Relaxed point defects in RhSe2Cl7 (P21/c)

Each is one defect in a periodic cell, named by the atoms that it adds and removes. Nearby atoms may have rearranged, and its site needn't be the most stable one. Unless it was free, the lattice is the bulk crystal's, which may come from another functional.

Ag in place of one Rh atom (AgCl56Rh7Se16, charge +2), loosely relaxed in r2SCAN+rVV10:
80
Lattice="-9.5556 0 -7.952 0 -12.8937 0 -5.1947 0 12.6466" pbc="T T T"
Ag -8.959 -11.444 -6.879
Cl -8.932 -0.983 -6.789
Cl -8.952 -9.139 -6.252
Se -7.114 -10.856 -5.221
Cl -10.462 -3.629 -5.058
Cl -6.311 -12.846 -4.928
Se -10.849 -5.468 -3.969
Cl -4.783 -10.132 -3.591
Cl -8.422 -10.997 -3.441
Cl -7.229 -5.058 -3.392
Rh -4.337 -7.883 -3.224
Cl -3.906 -5.564 -3.09
Cl -9.917 -8.074 -2.394
Se -2.525 -8.606 -1.866
Cl -8.811 -2.74 -1.901
Se -6.239 -7.609 -1.773
Cl -6.262 -0.211 -1.576
Cl -10.278 -12.852 -0.9
Cl -11.971 -10.205 -0.892
Cl -5.69 -3.341 -0.912
Cl -6.545 -9.515 -0.779
Rh -11.653 -7.899 -0.775
Cl -11.21 -5.561 -0.723
Cl -5.423 -6.505 -0.113
Se -9.667 -1.884 -0.12
Cl -3.226 -9.175 0.134
Se -5.94 -1.492 0.136
Cl -2.6 -1.141 0.381
Se -9.849 -8.721 0.492
Cl -8.729 -6.987 1.139
Cl -7.749 -11.873 1.243
Cl -13.173 -12.512 1.284
Rh -7.936 -1.38 1.402
Cl -12.93 -2.868 1.454
Cl -8.14 -3.674 1.625
Cl -4.583 -11.796 1.664
Se -2.246 -11.896 2.06
Cl -4.203 -3.775 2.113
Cl -12.598 -6.343 2.341
Cl -10.585 -9.404 2.415
Cl -2.098 -6.646 2.359
Se -13.191 -1.178 2.764
Cl -9.815 -1.031 2.819
Cl -6.189 -9.319 3.113
Rh -6.435 -11.616 3.306
Cl -2.196 -10.151 3.344
Cl -6.484 -1.098 3.358
Cl -6.09 -6.07 3.539
Cl -2.115 -0.475 3.583
Se -4.953 -4.317 4.082
Se -8.573 -11.486 4.304
Cl -9.576 -6.266 4.529
Cl -11.541 -3.416 4.575
Cl -11.697 -11.079 4.957
Se -4.959 -11.192 5.121
Cl -8.717 -9.582 5.308
Cl -3.656 -7.423 5.402
Rh -3.173 -5.091 5.416
Cl -8.246 -3.38 5.362
Cl -2.804 -2.8 5.619
Cl -13.389 -5.934 5.703
Cl -8.418 -12.751 6.033
Cl -4.603 -0.245 5.967
Se -8.728 -5.276 6.258
Se -12.364 -4.177 6.427
Cl -5.977 -10.283 6.768
Cl -5.009 -4.886 6.923
Cl -10.925 -7.368 7.537
Rh -10.592 -5.014 7.731
Cl -7.569 -8.004 8.068
Cl -10.243 -2.745 8.087
Cl -6.427 -2.349 8.243
Se -3.908 -7.485 8.679
Cl -8.208 -12.725 9.412
Cl -4.361 -9.301 9.774
Se -7.4 -1.74 10.05
Cl -6.633 -6.837 11.343
Cl -5.914 -11.71 11.633
Rh -5.797 -1.197 11.71
Cl -5.823 -3.52 11.798

Ag in place of one Rh atom (AgCl56Rh7Se16, charge -3, atomic moments summing to 0.7 μB), loosely relaxed in r2SCAN+rVV10:
80
Lattice="-9.5556 0 -7.952 0 -12.8937 0 -5.1947 0 12.6466" pbc="T T T"
Cl -9.07 -8.9 -7.423
Ag -9.492 -11.421 -6.883
Cl -10.375 -3.411 -4.974
Cl -7.695 -9.879 -3.96
Se -10.631 -5.148 -3.693
Cl -10.054 -0.152 -3.744
Cl -7.303 -5.332 -3.581
Cl -3.954 -10.18 -3.261
Rh -4.118 -7.871 -3.093
Cl -4.069 -5.495 -2.895
Cl -3.561 -0.443 -2.926
Cl -9.639 -7.541 -2.079
Se -6.257 -7.95 -2.027
Cl -7.131 -0.208 -1.874
Cl -8.94 -3.338 -1.749
Se -2.417 -8.436 -1.536
Cl -5.705 -3.051 -0.947
Cl -11.448 -10.012 -0.838
Cl -6.424 -9.741 -0.816
Cl -1.719 -6.505 -0.842
Rh -11.51 -7.712 -0.641
Cl -11.491 -5.325 -0.493
Cl -6.045 -6.585 -0.3
Se -9.876 -1.974 -0.054
Se -6.292 -1.142 -0.1
Cl -11.172 -0.09 0.028
Cl -3.285 -9.144 0.317
Cl -2.397 -1.307 0.696
Se -9.755 -8.277 0.837
Cl -8.293 -11.91 1.326
Cl -13.005 -2.953 1.426
Rh -8.082 -1.408 1.421
Cl -9.139 -6.363 1.64
Cl -4.918 -11.371 1.746
Cl -7.736 -3.665 1.752
Cl -3.954 -3.809 1.975
Se -13.613 -1.048 2.264
Cl -13.019 -6.494 2.397
Cl -10.626 -9.232 2.576
Se -1.746 -12.033 2.739
Cl -1.517 -6.572 2.665
Cl -7.085 -9.166 2.992
Cl -9.711 -1.343 3.128
Rh -6.833 -11.485 3.194
Cl -5.616 -6.355 3.171
Cl -6.426 -0.932 3.222
Cl -1.835 -10.019 3.598
Se -4.84 -4.443 3.843
Cl -11.795 -11.338 4.172
Cl -11.366 -3.995 4.299
Se -5.049 -10.701 4.534
Se -8.67 -11.802 4.708
Cl -8.706 -6.493 4.943
Cl -4.062 -12.486 5.251
Cl -3.396 -7.373 5.394
Rh -3.174 -4.999 5.418
Cl -8.292 -3.301 5.421
Cl -13.678 -1.148 5.358
Cl -3.086 -2.675 5.519
Cl -8.925 -9.906 5.728
Cl -13.165 -6.417 5.683
Se -12.26 -4.494 6.208
Cl -7.66 -0.005 6.327
Se -12.295 -10.624 6.514
Cl -5.729 -9.95 6.47
Se -8.489 -5.106 6.6
Cl -5.188 -4.988 6.696
Cl -11.096 -12.338 7.294
Cl -10.603 -7.489 7.55
Rh -10.559 -5.117 7.74
Cl -10.571 -2.809 8.014
Cl -7.309 -7.642 8.284
Cl -4.983 -0.229 8.418
Se -3.939 -7.664 8.59
Cl -6.899 -2.992 8.592
Cl -4.3 -9.563 9.566
Se -7.682 -2.175 10.458
Cl -6.076 -11.962 11.349
Rh -5.843 -1.399 11.7
Cl -5.67 -3.722 11.951

Ag in place of one Rh atom (AgCl56Rh7Se16, charge -4), loosely relaxed in r2SCAN+rVV10:
80
Lattice="-9.5556 0 -7.952 0 -12.8937 0 -5.1947 0 12.6466" pbc="T T T"
Cl -8.975 -8.938 -7.283
Ag -9.434 -11.496 -6.815
Cl -10.537 -3.62 -5.287
Cl -7.655 -9.889 -3.848
Se -10.692 -5.207 -3.802
Cl -10.069 -0.284 -3.669
Cl -7.121 -5.264 -3.481
Cl -4.029 -10.202 -3.163
Rh -4.074 -7.885 -3.077
Cl -3.885 -5.511 -2.975
Cl -9.486 -3.701 -2.302
Cl -9.692 -7.582 -2.067
Se -6.187 -7.824 -1.948
Cl -6.915 -12.794 -1.673
Se -2.363 -8.498 -1.548
Cl -6.073 -3.016 -1.129
Cl -1.538 -6.596 -0.934
Cl -11.509 -10.031 -0.781
Cl -6.4 -9.569 -0.674
Rh -11.566 -7.721 -0.614
Cl -11.573 -5.34 -0.493
Cl -5.823 -6.431 -0.28
Se -9.742 -1.757 -0.156
Se -6.27 -1.155 -0.007
Cl -11.128 -0.076 0.113
Cl -3.218 -9.133 0.331
Cl -2.416 -1.357 0.615
Se -9.756 -8.291 0.792
Cl -8.271 -11.844 1.445
Cl -12.908 -2.883 1.395
Cl -9.034 -6.362 1.47
Rh -8.063 -1.324 1.495
Cl -7.807 -3.612 1.739
Cl -4.907 -11.357 1.785
Cl -4.16 -3.8 1.921
Se -13.549 -1.013 2.279
Cl -2.048 -6.678 2.518
Cl -12.855 -6.458 2.492
Cl -10.564 -9.144 2.625
Se -1.707 -12.135 2.789
Cl -7.056 -9.165 3.094
Cl -9.672 -1.278 3.225
Rh -6.784 -11.482 3.287
Cl -5.778 -6.315 3.256
Cl -6.35 -0.92 3.333
Cl -1.791 -10.112 3.612
Se -4.921 -4.411 3.863
Cl -11.753 -11.31 4.26
Cl -11.473 -3.969 4.363
Se -4.995 -10.712 4.62
Se -8.634 -11.825 4.782
Cl -9.002 -6.565 4.784
Cl -3.971 -12.487 5.305
Cl -8.27 -3.414 5.299
Rh -3.23 -5.009 5.398
Cl -3.214 -2.679 5.374
Cl -13.674 -1.183 5.368
Cl -3.471 -7.391 5.456
Cl -8.87 -9.938 5.845
Cl -13.238 -6.377 5.844
Se -12.268 -4.47 6.321
Se -8.499 -5.239 6.433
Cl -7.648 -0.078 6.381
Se -12.274 -10.627 6.606
Cl -5.68 -10.017 6.573
Cl -5.229 -4.976 6.716
Cl -11.067 -12.36 7.378
Cl -10.598 -7.509 7.592
Rh -10.47 -5.137 7.727
Cl -10.417 -2.821 7.94
Cl -7.304 -7.787 8.23
Cl -6.841 -2.943 8.524
Cl -4.919 -0.149 8.451
Se -3.924 -7.594 8.701
Cl -4.294 -9.496 9.681
Cl -8.716 -0.429 9.701
Se -7.645 -2.176 10.408
Cl -6.047 -11.953 11.396
Rh -5.81 -1.404 11.665
Cl -5.64 -3.735 11.827

Li in place of one Rh atom (Cl56LiRh7Se16, charge -2), relaxed in r2SCAN+rVV10:
80
Lattice="-9.5556 0 -7.952 0 -12.8937 0 -5.1947 0 12.6466" pbc="T T T"
Li -9.05 -11.426 -7.382
Cl -9.072 -9.088 -7.044
Se -7.161 -10.64 -5.832
Cl -10.427 -3.559 -5.006
Cl -9.961 -0.183 -4.028
Se -10.777 -5.364 -3.851
Cl -7.695 -10.006 -3.67
Cl -7.328 -5.114 -3.459
Cl -4.07 -10.143 -3.082
Rh -4.152 -7.822 -3.043
Cl -3.999 -5.437 -2.96
Cl -3.537 -0.417 -2.922
Cl -9.768 -7.824 -2.156
Se -6.231 -7.766 -1.872
Cl -8.946 -2.78 -1.852
Cl -6.86 -12.806 -1.651
Se -2.415 -8.463 -1.564
Cl -1.487 -6.568 -1.024
Cl -5.69 -2.938 -1.025
Cl -11.706 -10.143 -0.775
Rh -11.589 -7.829 -0.651
Cl -6.401 -9.482 -0.566
Cl -11.371 -5.443 -0.598
Cl -10.738 -0.291 -0.561
Cl -5.865 -6.322 -0.252
Se -6.093 -1.073 0.003
Se -9.756 -2.115 0.05
Cl -3.228 -8.974 0.383
Cl -2.423 -1.374 0.6
Se -9.821 -8.489 0.768
Cl -8.332 -11.93 1.426
Cl -12.996 -2.926 1.385
Rh -7.991 -1.395 1.436
Cl -9.025 -6.613 1.504
Cl -7.736 -3.701 1.596
Cl -5.006 -11.439 1.714
Cl -4.075 -3.792 2.037
Cl -12.771 -6.43 2.436
Se -13.495 -1.042 2.358
Se -1.6 -11.969 2.5
Cl -1.859 -6.661 2.502
Cl -10.669 -9.344 2.576
Cl -9.861 -1.488 2.901
Cl -7.064 -9.212 3.102
Rh -6.823 -11.519 3.273
Cl -5.831 -6.279 3.304
Cl -6.505 -0.995 3.296
Cl -1.753 -10.07 3.544
Se -4.921 -4.419 3.934
Cl -11.93 -11.311 4.328
Cl -11.518 -3.909 4.378
Se -4.995 -10.779 4.575
Se -8.642 -11.836 4.804
Cl -9.105 -6.543 4.845
Cl -4.003 -12.601 5.184
Cl -8.319 -3.413 5.346
Cl -3.527 -7.438 5.429
Rh -3.207 -5.075 5.412
Cl -2.997 -2.762 5.516
Cl -13.784 -1.009 5.469
Cl -8.952 -9.974 5.82
Cl -13.292 -6.329 5.811
Se -12.371 -4.424 6.305
Cl -7.671 -0.072 6.399
Cl -5.699 -10.101 6.52
Se -8.623 -5.226 6.502
Cl -5.138 -4.969 6.798
Cl -11.053 -12.362 7.477
Cl -10.758 -7.453 7.674
Rh -10.615 -5.067 7.764
Cl -10.549 -2.753 7.915
Cl -7.416 -7.751 8.2
Cl -6.82 -2.837 8.469
Cl -4.669 -0.025 8.525
Se -3.941 -7.581 8.703
Cl -4.394 -9.433 9.722
Se -7.599 -2.139 10.384
Cl -6.124 -11.914 11.437
Rh -5.805 -1.354 11.696
Cl -5.598 -3.679 11.915

Li in place of one Rh atom (Cl56LiRh7Se16), loosely relaxed in r2SCAN+rVV10:
80
Lattice="-9.5556 0 -7.952 0 -12.8937 0 -5.1947 0 12.6466" pbc="T T T"
Cl -8.89 -9.113 -7.182
Cl -8.68 -1.391 -6.839
Se -7.575 -10.888 -5.889
Se -10.012 -12.294 -5.808
Cl -6.405 -12.529 -4.971
Cl -10.392 -3.647 -5.029
Cl -8.085 -9.938 -3.957
Se -10.819 -5.44 -3.913
Cl -9.63 -0.241 -3.86
Cl -7.268 -4.94 -3.451
Cl -4.485 -10.092 -3.201
Rh -4.252 -7.793 -3.032
Cl -3.925 -5.423 -2.975
Cl -9.748 -8.015 -2.039
Cl -8.886 -2.822 -1.803
Se -6.206 -7.512 -1.696
Cl -6.776 -12.776 -1.57
Se -2.524 -8.54 -1.62
Cl -1.498 -6.724 -1.037
Cl -5.621 -2.897 -1.009
Cl -0.794 -11.935 -0.662
Cl -11.897 -10.123 -0.747
Rh -11.663 -7.81 -0.659
Cl -11.258 -5.457 -0.688
Cl -6.594 -9.351 -0.628
Cl -10.663 -0.283 -0.608
Cl -5.525 -6.31 -0.03
Se -9.724 -2.114 0.064
Se -6.034 -1.071 0.078
Cl -3.348 -9.117 0.287
Cl -2.475 -1.483 0.623
Se -9.933 -8.538 0.781
Cl -13.092 -2.896 1.291
Cl -8.302 -11.918 1.426
Cl -8.926 -6.71 1.351
Rh -7.961 -1.391 1.454
Cl -7.713 -3.697 1.608
Cl -4.958 -11.427 1.819
Cl -4.123 -3.791 2.101
Cl -12.927 -6.318 2.322
Cl -1.985 -6.677 2.417
Se -13.306 -1.21 2.639
Cl -10.78 -9.094 2.722
Cl -1.623 -10.601 2.888
Cl -9.83 -1.491 2.911
Cl -7.091 -9.213 3.125
Rh -6.822 -11.513 3.294
Cl -6.502 -0.986 3.338
Cl -5.946 -6.225 3.437
Li -13.679 -10.397 3.664
Se -4.965 -4.379 3.997
Cl -12.072 -11.805 4.426
Cl -11.494 -3.814 4.39
Se -8.743 -11.82 4.679
Se -5.043 -10.825 4.671
Cl -9.271 -6.581 4.807
Cl -4.101 -12.654 5.347
Cl -8.224 -3.51 5.31
Cl -3.519 -7.444 5.379
Rh -3.196 -5.079 5.395
Cl -2.947 -2.773 5.51
Cl -9.186 -9.996 5.757
Cl -13.276 -6.208 5.786
Se -12.304 -4.357 6.335
Cl -8.017 -0.098 6.345
Se -8.604 -5.323 6.437
Cl -5.893 -10.132 6.536
Cl -4.98 -4.983 6.98
Cl -10.895 -7.399 7.734
Rh -10.56 -5.039 7.766
Cl -10.344 -2.726 7.892
Cl -7.603 -7.859 8.105
Cl -6.714 -2.386 8.382
Se -4.071 -7.402 8.559
Cl -4.201 -12.603 9.083
Cl -4.647 -9.345 9.548
Cl -8.502 -0.057 9.884
Se -7.523 -1.93 10.349
Cl -5.697 -3.755 11.765
Rh -5.756 -1.419 11.841

Li in place of one Rh atom (Cl56LiRh7Se16, charge -1, atomic moments summing to 0.7 μB), loosely relaxed in r2SCAN+rVV10:
80
Lattice="-9.5556 0 -7.952 0 -12.8937 0 -5.1947 0 12.6466" pbc="T T T"
Cl -8.961 -8.978 -7.218
Cl -8.858 -1.281 -6.745
Se -7.413 -10.731 -5.898
Se -10.256 -12.102 -5.597
Cl -6.241 -12.409 -5.06
Cl -10.397 -3.549 -4.958
Cl -7.913 -9.809 -3.941
Se -10.795 -5.364 -3.851
Cl -9.716 -0.059 -3.689
Cl -7.252 -5.034 -3.426
Cl -4.273 -10.102 -3.262
Rh -4.174 -7.794 -3.083
Cl -3.913 -5.421 -2.976
Cl -3.411 -0.191 -2.767
Cl -9.72 -7.913 -2.067
Se -6.208 -7.659 -1.853
Cl -8.98 -2.888 -1.78
Se -2.472 -8.5 -1.617
Cl -6.893 -0.005 -1.648
Cl -1.506 -6.647 -1.049
Cl -5.706 -2.993 -1.022
Cl -11.793 -10.151 -0.847
Cl -0.97 -11.948 -0.696
Cl -6.492 -9.478 -0.714
Rh -11.618 -7.843 -0.664
Cl -11.324 -5.472 -0.617
Cl -10.745 -0.36 -0.528
Cl -5.736 -6.361 -0.18
Se -6.084 -1.135 0.012
Se -9.779 -2.185 0.109
Cl -3.312 -9.044 0.292
Cl -2.658 -1.58 0.48
Se -9.87 -8.575 0.749
Cl -8.311 -11.975 1.386
Cl -13.105 -2.93 1.431
Rh -7.979 -1.444 1.443
Cl -9.005 -6.725 1.468
Cl -7.723 -3.746 1.64
Cl -4.964 -11.497 1.709
Cl -4.091 -3.778 2.131
Cl -12.839 -6.495 2.409
Cl -1.869 -6.616 2.457
Cl -10.743 -9.355 2.58
Se -13.344 -1.202 2.753
Cl -9.827 -1.504 2.932
Cl -7.06 -9.242 3.003
Cl -1.746 -10.339 3.149
Rh -6.8 -11.536 3.221
Cl -5.848 -6.307 3.345
Cl -6.493 -1.008 3.302
Li -13.898 -10.458 3.805
Se -4.969 -4.434 3.989
Cl -12.085 -11.715 4.295
Cl -11.503 -3.71 4.465
Se -4.994 -10.822 4.557
Se -8.698 -11.802 4.661
Cl -9.19 -6.454 4.795
Cl -4.057 -12.641 5.262
Cl -3.483 -7.459 5.382
Rh -3.218 -5.094 5.421
Cl -8.234 -3.385 5.365
Cl -3.03 -2.784 5.578
Cl -9.097 -9.941 5.679
Cl -13.24 -6.193 5.779
Cl -7.911 -0.029 6.337
Cl -5.814 -10.086 6.424
Se -12.329 -4.322 6.376
Se -8.585 -5.214 6.469
Cl -5.049 -5.039 6.942
Cl -10.783 -7.382 7.656
Rh -10.552 -5.01 7.773
Cl -10.399 -2.702 7.968
Cl -7.48 -7.792 8.108
Cl -6.698 -2.412 8.386
Se -4.004 -7.505 8.603
Cl -4.234 -12.672 9.123
Cl -4.555 -9.472 9.49
Se -7.546 -2.015 10.371
Cl -5.67 -3.753 11.889
Rh -5.819 -1.416 11.88

Mg in place of one Rh atom (Cl56MgRh7Se16, charge -1), loosely relaxed in r2SCAN+rVV10:
80
Lattice="-9.5556 0 -7.952 0 -12.8937 0 -5.1947 0 12.6466" pbc="T T T"
Mg -9.001 -11.421 -7.395
Cl -9.293 -9.112 -7.255
Cl -8.688 -0.973 -7.115
Se -7.098 -10.619 -5.703
Cl -10.416 -3.426 -4.951
Cl -9.871 -0.042 -3.944
Se -10.726 -5.236 -3.792
Cl -7.817 -9.954 -3.719
Cl -7.32 -5.109 -3.529
Cl -4.116 -10.112 -3.125
Rh -4.157 -7.787 -3.012
Cl -4.025 -5.4 -2.952
Cl -9.684 -7.726 -2.117
Se -6.246 -7.716 -1.876
Cl -8.98 -2.779 -1.839
Cl -6.878 -12.823 -1.654
Se -2.446 -8.372 -1.494
Cl -5.697 -2.935 -1.055
Cl -11.62 -10.119 -0.861
Cl -1.643 -6.452 -0.906
Rh -11.557 -7.804 -0.672
Cl -6.472 -9.472 -0.631
Cl -11.408 -5.416 -0.597
Cl -10.771 -0.325 -0.5
Cl -5.928 -6.309 -0.247
Se -6.077 -1.082 -0.006
Se -9.756 -2.141 0.087
Cl -3.339 -8.948 0.386
Cl -2.484 -1.385 0.517
Se -9.812 -8.416 0.794
Cl -13.035 -2.985 1.34
Cl -8.307 -11.933 1.397
Rh -7.963 -1.399 1.43
Cl -9.105 -6.527 1.571
Cl -7.69 -3.698 1.608
Cl -4.96 -11.431 1.715
Cl -4.028 -3.78 2.02
Cl -13.014 -6.436 2.293
Se -13.481 -1.111 2.323
Se -1.555 -11.961 2.52
Cl -1.648 -6.566 2.532
Cl -10.706 -9.257 2.569
Cl -9.823 -1.492 2.914
Cl -7.062 -9.207 3.055
Rh -6.797 -11.508 3.234
Cl -5.712 -6.349 3.195
Cl -6.468 -0.979 3.282
Cl -1.794 -10.017 3.446
Se -4.916 -4.459 3.874
Cl -12.027 -11.404 4.218
Cl -11.435 -3.933 4.325
Se -5.001 -10.765 4.576
Se -8.64 -11.806 4.723
Cl -8.901 -6.572 4.919
Cl -3.995 -12.582 5.181
Cl -3.42 -7.443 5.348
Cl -8.275 -3.41 5.334
Rh -3.211 -5.067 5.381
Cl -3.093 -2.749 5.552
Cl -13.191 -6.375 5.676
Cl -8.976 -9.956 5.764
Se -12.311 -4.479 6.231
Cl -7.763 -0.068 6.341
Cl -5.73 -10.106 6.515
Se -8.538 -5.192 6.544
Cl -5.144 -5.065 6.764
Cl -11.171 -12.392 7.554
Cl -10.719 -7.449 7.662
Rh -10.584 -5.073 7.727
Cl -10.532 -2.752 7.881
Cl -7.416 -7.716 8.246
Cl -6.795 -2.827 8.426
Se -4.005 -7.653 8.545
Cl -4.656 -0.038 8.536
Cl -4.375 -9.503 9.606
Cl -8.685 -0.402 9.689
Se -7.609 -2.162 10.332
Cl -6.15 -11.922 11.425
Rh -5.827 -1.373 11.667
Cl -5.572 -3.668 11.922

Mg in place of one Rh atom (Cl56MgRh7Se16, charge +1), loosely relaxed in r2SCAN+rVV10:
80
Lattice="-9.5556 0 -7.952 0 -12.8937 0 -5.1947 0 12.6466" pbc="T T T"
Cl -9.631 -9.507 -6.938
Se -9.579 -11.967 -5.674
Se -7.24 -10.589 -5.326
Cl -10.718 -3.352 -4.954
Cl -8.904 -0.756 -4.498
Cl -10.715 -11.046 -4.11
Se -11.016 -5.239 -3.971
Cl -7.459 -5.047 -3.475
Cl -7.726 -10.237 -3.237
Cl -4.103 -5.459 -2.978
Cl -4.272 -10.154 -2.884
Rh -4.268 -7.825 -2.938
Cl -3.649 -0.598 -2.724
Cl -9.75 -7.789 -2.404
Se -2.421 -2.19 -1.928
Cl -9.086 -2.798 -1.723
Se -6.176 -7.511 -1.553
Cl -6.87 -12.794 -1.461
Se -2.495 -8.424 -1.512
Cl -11.633 -10.114 -1.098
Cl -1.512 -6.535 -1.041
Cl -5.868 -2.987 -0.96
Rh -11.59 -7.793 -0.907
Cl -11.318 -5.445 -0.802
Cl -10.862 -0.282 -0.507
Cl -6.481 -9.297 -0.37
Cl -5.442 -6.222 0.021
Se -9.878 -2.092 0.17
Se -6.171 -1.151 0.156
Cl -3.318 -8.917 0.429
Se -9.738 -8.422 0.439
Cl -1.928 -0.717 0.85
Cl -8.799 -6.555 0.986
Cl -13.124 -3.129 1.371
Cl -8.375 -11.895 1.501
Rh -8.104 -1.372 1.54
Cl -4.986 -11.492 1.746
Cl -7.927 -3.676 1.757
Cl -12.918 -6.465 2.15
Cl -4.352 -3.697 2.112
Cl -2.118 -6.406 2.29
Cl -10.46 -8.996 2.388
Cl -9.993 -1.386 2.998
Cl -6.947 -9.205 3.161
Rh -6.797 -11.521 3.301
Cl -6.105 -6.201 3.416
Cl -6.577 -0.997 3.364
Mg -13.803 -10.631 3.888
Se -5.139 -4.373 4.015
Cl -11.526 -3.87 4.419
Se -4.907 -10.846 4.529
Cl -11.676 -10.248 4.728
Cl -9.441 -6.618 4.746
Se -8.631 -11.707 4.806
Cl -13.351 -0.18 4.79
Cl -3.897 -12.704 4.988
Cl -3.535 -7.467 5.184
Rh -3.369 -5.098 5.393
Cl -8.26 -3.6 5.466
Cl -13.401 -6.315 5.666
Cl -3.309 -2.8 5.68
Cl -8.671 -9.937 6.027
Se -12.445 -4.458 6.285
Cl -7.948 -0.2 6.341
Se -8.774 -5.463 6.45
Cl -5.514 -10.283 6.54
Cl -5.032 -5.384 7.115
Cl -11.131 -12.274 7.535
Cl -10.95 -7.529 7.803
Rh -10.742 -5.135 7.759
Cl -10.636 -2.811 7.799
Cl -5.109 -0.508 8.05
Cl -7.55 -7.906 8.276
Se -3.971 -7.621 8.4
Cl -6.999 -3.152 8.89
Cl -4.127 -9.737 9.537
Se -4.093 -1.118 9.84
Cl -6.163 -11.757 10.912
Rh -5.72 -1.09 11.579
Cl -5.47 -3.335 12.206

Mg in place of one Rh atom (Cl56MgRh7Se16, atomic moments summing to 0.7 μB), loosely relaxed in r2SCAN+rVV10:
80
Lattice="-9.5556 0 -7.952 0 -12.8937 0 -5.1947 0 12.6466" pbc="T T T"
Cl -9.556 -9.271 -7.258
Se -10.15 -11.539 -5.572
Se -7.144 -10.639 -5.409
Cl -6.188 -12.523 -5.05
Cl -10.549 -3.377 -4.892
Cl -9.919 -0.241 -4.125
Se -10.874 -5.244 -3.862
Cl -7.395 -5.118 -3.479
Cl -7.745 -10.144 -3.365
Rh -4.224 -7.827 -2.961
Cl -4.057 -5.452 -3.006
Cl -3.662 -0.58 -3.007
Cl -4.223 -10.155 -2.913
Cl -9.654 -7.715 -2.162
Cl -9.016 -2.783 -1.764
Se -6.212 -7.596 -1.676
Cl -6.88 -12.776 -1.531
Se -2.488 -8.35 -1.463
Cl -1.6 -6.418 -1.011
Cl -5.756 -2.93 -1.01
Cl -11.511 -10.12 -0.857
Rh -11.533 -7.8 -0.728
Cl -11.347 -5.431 -0.643
Cl -10.774 -0.304 -0.472
Cl -6.465 -9.331 -0.407
Cl -5.672 -6.189 -0.12
Se -6.097 -1.089 0.078
Se -9.776 -2.114 0.159
Cl -2.498 -1.064 0.393
Cl -3.352 -8.797 0.471
Se -9.716 -8.389 0.678
Cl -8.902 -6.492 1.316
Cl -13.094 -3.192 1.401
Cl -8.305 -11.913 1.499
Rh -7.986 -1.384 1.505
Cl -4.908 -11.444 1.735
Cl -7.73 -3.683 1.683
Cl -4.172 -3.702 2.133
Se -13.596 -1.211 2.058
Cl -12.964 -6.513 2.297
Cl -1.954 -6.452 2.415
Cl -10.521 -9.069 2.56
Cl -9.856 -1.475 2.992
Cl -6.956 -9.217 3.162
Rh -6.719 -11.528 3.29
Cl -5.901 -6.264 3.345
Cl -6.439 -1 3.316
Cl -1.506 -10.076 3.652
Mg -13.89 -10.916 4.002
Se -5.01 -4.412 3.999
Cl -11.559 -3.95 4.378
Cl -11.659 -10.861 4.546
Se -4.849 -10.804 4.518
Se -8.524 -11.819 4.817
Cl -9.291 -6.678 4.797
Cl -3.757 -12.616 4.968
Cl -13.853 -0.354 5.107
Cl -3.431 -7.475 5.311
Cl -8.319 -3.592 5.334
Rh -3.274 -5.092 5.443
Cl -13.378 -6.378 5.703
Cl -3.22 -2.788 5.676
Cl -8.717 -10.025 5.991
Se -12.428 -4.51 6.281
Se -8.699 -5.41 6.448
Cl -7.709 -0.216 6.36
Cl -5.478 -10.274 6.534
Cl -5.076 -5.285 6.999
Cl -10.862 -7.539 7.745
Rh -10.689 -5.153 7.735
Cl -10.631 -2.83 7.777
Cl -4.769 -0.408 8.143
Cl -7.49 -7.883 8.277
Se -3.94 -7.675 8.525
Cl -6.946 -3.065 8.536
Cl -4.25 -9.707 9.58
Se -7.711 -2.243 10.407
Cl -6.235 -11.845 10.863
Rh -5.896 -1.224 11.497
Cl -5.611 -3.458 12.124

Sr in place of one Rh atom (Cl56Rh7Se16Sr, charge -1), loosely relaxed in r2SCAN+rVV10:
80
Lattice="-9.5556 0 -7.952 0 -12.8937 0 -5.1947 0 12.6466" pbc="T T T"
Cl -8.637 -1.284 -7.177
Sr -9.534 -11.451 -6.758
Cl -8.993 -8.772 -6.73
Se -6.97 -10.47 -5.639
Cl -10.425 -3.66 -5.045
Cl -10.253 -0.281 -4.34
Se -10.816 -5.465 -3.909
Cl -7.537 -9.851 -3.515
Cl -7.157 -4.958 -3.439
Cl -4.084 -10.106 -3.098
Rh -4.084 -7.778 -3.069
Cl -3.823 -5.407 -3.03
Cl -9.873 -8.01 -2.23
Cl -8.905 -2.725 -1.934
Se -6.09 -7.615 -1.78
Cl -6.785 -12.775 -1.725
Se -2.32 -8.505 -1.67
Cl -5.654 -2.921 -1.097
Cl -11.925 -10.167 -0.771
Rh -11.629 -7.866 -0.655
Cl -10.589 -0.124 -0.725
Cl -11.275 -5.497 -0.642
Cl -6.309 -9.342 -0.487
Cl -5.494 -6.241 -0.183
Se -9.727 -1.993 -0.071
Se -6.051 -1.065 -0.072
Cl -3.057 -9.047 0.309
Cl -2.542 -1.538 0.521
Se -9.811 -8.608 0.654
Cl -8.162 -11.852 1.326
Cl -8.822 -6.785 1.279
Rh -7.955 -1.342 1.34
Cl -12.956 -2.953 1.377
Cl -7.806 -3.656 1.484
Cl -4.89 -11.398 1.682
Cl -4.127 -3.795 2.09
Cl -2.041 -6.696 2.454
Cl -12.553 -6.393 2.48
Se -13.429 -1.134 2.468
Se -2.552 -12.354 2.637
Cl -10.573 -9.338 2.553
Cl -9.814 -1.358 2.828
Cl -6.897 -9.206 3.17
Cl -6.444 -0.993 3.207
Rh -6.735 -11.517 3.269
Cl -5.953 -6.188 3.437
Cl -2.166 -10.351 3.519
Se -4.93 -4.373 4.019
Cl -11.472 -3.757 4.379
Cl -12.126 -11.258 4.47
Se -8.738 -11.774 4.551
Cl -9.294 -6.543 4.715
Se -5.104 -10.919 4.868
Cl -8.22 -3.486 5.199
Rh -3.188 -5.096 5.432
Cl -4.313 -12.823 5.528
Cl -3.603 -7.447 5.477
Cl -2.908 -2.786 5.518
Cl -9.012 -9.957 5.678
Cl -13.279 -6.08 5.879
Cl -8.072 -0.182 6.142
Se -8.584 -5.291 6.345
Se -12.253 -4.24 6.346
Cl -5.993 -10.277 6.718
Cl -5.049 -4.936 6.899
Cl -11.131 -12.35 7.585
Cl -10.725 -7.361 7.685
Rh -10.482 -4.989 7.727
Cl -10.317 -2.675 7.839
Cl -7.386 -7.79 8.128
Cl -6.696 -2.662 8.295
Cl -4.386 -12.817 8.702
Se -3.892 -7.506 8.804
Cl -8.676 -0.345 9.584
Cl -4.319 -9.355 9.842
Se -7.596 -2.115 10.191
Cl -6.245 -11.981 11.333
Cl -6.492 -6.668 11.527
Rh -5.868 -1.432 11.646
Cl -5.697 -3.747 11.751
